Relaxed structures: Zn0.625Cd0.375Te/Zn0.75Mg0.25Te on Zn0.75Cd0.25Te(001)

Each layer is strained to the substrate's lattice, and an alloy is one quasirandom cell.

Bulk Zn0.75Mg0.25Te, strained in its (001) plane (4 Mg, 16 Te and 12 Zn atoms), relaxed in r2SCAN+rVV10:
32
Lattice="8.7639 0 0 0 8.7639 0 0 0 12.3138" pbc="T T T"
Zn 0.017 4.4 0.796
Mg 4.371 4.395 0.792
Zn 0.013 8.748 0.793
Zn 4.366 8.741 0.788
Te 2.178 8.75 2.308
Te 6.585 8.761 2.285
Te 2.11 4.388 2.376
Te 6.661 4.381 2.354
Zn 2.142 2.17 3.826
Zn 6.627 2.172 3.821
Zn 2.147 6.587 3.826
Zn 6.63 6.589 3.819
Te 4.384 2.19 5.24
Te 4.383 6.574 5.225
Te 0.003 2.18 5.407
Te 0.015 6.583 5.388
Zn 0.02 4.396 6.911
Mg 4.366 4.395 6.9
Zn 0.018 8.751 6.909
Mg 4.366 8.754 6.898
Te 6.651 8.698 8.447
Te 2.109 0.001 8.516
Te 2.118 4.38 8.538
Te 6.645 4.461 8.465
Zn 2.134 2.176 10.034
Mg 6.604 2.187 10.029
Zn 2.145 6.587 10.03
Zn 6.618 6.593 10.028
Te 4.299 2.116 11.549
Te 4.383 6.642 11.479
Te 0 6.574 11.589
Te 0.061 2.193 11.656

A superlattice of the two layers (7 Cd, 5 Mg, 48 Te and 36 Zn atoms), relaxed in r2SCAN:
96
Lattice="8.7639 0 0 0 8.7639 0 0 0 37.4222" pbc="T T T"
Zn 4.395 0.004 0.771
Zn 8.753 0.003 0.784
Cd 4.399 4.375 0.801
Zn 8.753 4.375 0.771
Te 2.193 0.002 2.265
Te 6.574 0.004 2.31
Te 2.078 4.379 2.379
Te 6.691 4.378 2.427
Zn 2.159 2.154 3.822
Zn 2.159 6.609 3.816
Zn 6.614 2.154 3.883
Zn 6.613 6.61 3.874
Te 4.358 2.19 5.287
Te 4.358 6.574 5.282
Te 0.035 2.086 5.406
Te 0.034 6.678 5.4
Cd 0.065 4.383 7.037
Cd 4.3 4.383 7.043
Zn 0.056 8.763 7.027
Cd 4.305 8.762 7.048
Te 6.677 -0.001 8.546
Te 6.566 4.382 8.678
Te 2.068 -0.001 8.773
Te 2.18 4.382 8.906
Cd 6.617 2.144 10.348
Cd 6.617 6.62 10.348
Zn 2.144 2.151 10.361
Zn 2.144 6.613 10.361
Te 4.286 2.07 11.909
Te 4.286 6.693 11.909
Te 0.095 2.193 12.042
Te 0.095 6.571 12.042
Zn 0.039 0 13.538
Zn 4.341 0 13.544
Cd 4.358 4.382 13.501
Zn 0.049 4.382 13.558
Te 6.582 -0.001 15.005
Te 2.182 -0.001 15.094
Te 6.666 4.383 15.112
Te 2.118 4.383 15.196
Zn 2.17 2.157 16.639
Zn 6.605 2.155 16.57
Zn 2.17 6.607 16.641
Zn 6.605 6.609 16.573
Te 4.406 2.119 18.069
Te 8.75 2.174 18.146
Te 4.405 6.645 18.075
Te 8.751 6.591 18.152
Zn 8.756 4.38 19.648
Zn 4.399 0.003 19.666
Zn 8.759 0.003 19.666
Mg 4.398 4.379 19.66
Te 2.184 0.01 21.166
Te 6.593 0.003 21.197
Te 2.11 4.371 21.22
Te 6.663 4.38 21.251
Zn 2.144 2.176 22.721
Zn 6.628 2.178 22.733
Zn 2.149 6.586 22.678
Zn 6.63 6.587 22.725
Te 4.37 6.573 24.122
Te 4.381 2.191 24.156
Te 0.009 2.183 24.319
Te 0.029 6.583 24.283
Zn 0.025 4.402 25.831
Mg 4.364 4.399 25.813
Zn 0.022 8.747 25.828
Mg 4.362 8.748 25.813
Te 2.112 0.001 27.448
Te 6.643 4.455 27.387
Te 6.649 8.696 27.373
Te 2.124 4.38 27.462
Zn 2.13 2.18 28.976
Mg 6.608 2.184 28.969
Zn 2.144 6.583 28.968
Zn 6.622 6.586 28.964
Te 4.383 6.636 30.423
Te 4.302 2.12 30.495
Te 0.002 6.564 30.545
Te 0.06 2.203 30.618
Zn 0.023 4.404 32.112
Mg 4.366 4.397 32.063
Zn 0.015 8.745 32.069
Zn 4.36 8.738 32.053
Te 2.181 8.743 33.594
Te 6.578 8.756 33.554
Te 2.134 4.395 33.698
Te 6.636 4.386 33.657
Zn 2.16 2.156 35.136
Zn 6.604 2.156 35.108
Zn 6.604 6.604 35.126
Zn 2.16 6.603 35.167
Te 4.392 2.099 36.577
Te 4.395 6.663 36.595
Te 8.753 2.176 36.678
Te 8.75 6.584 36.695
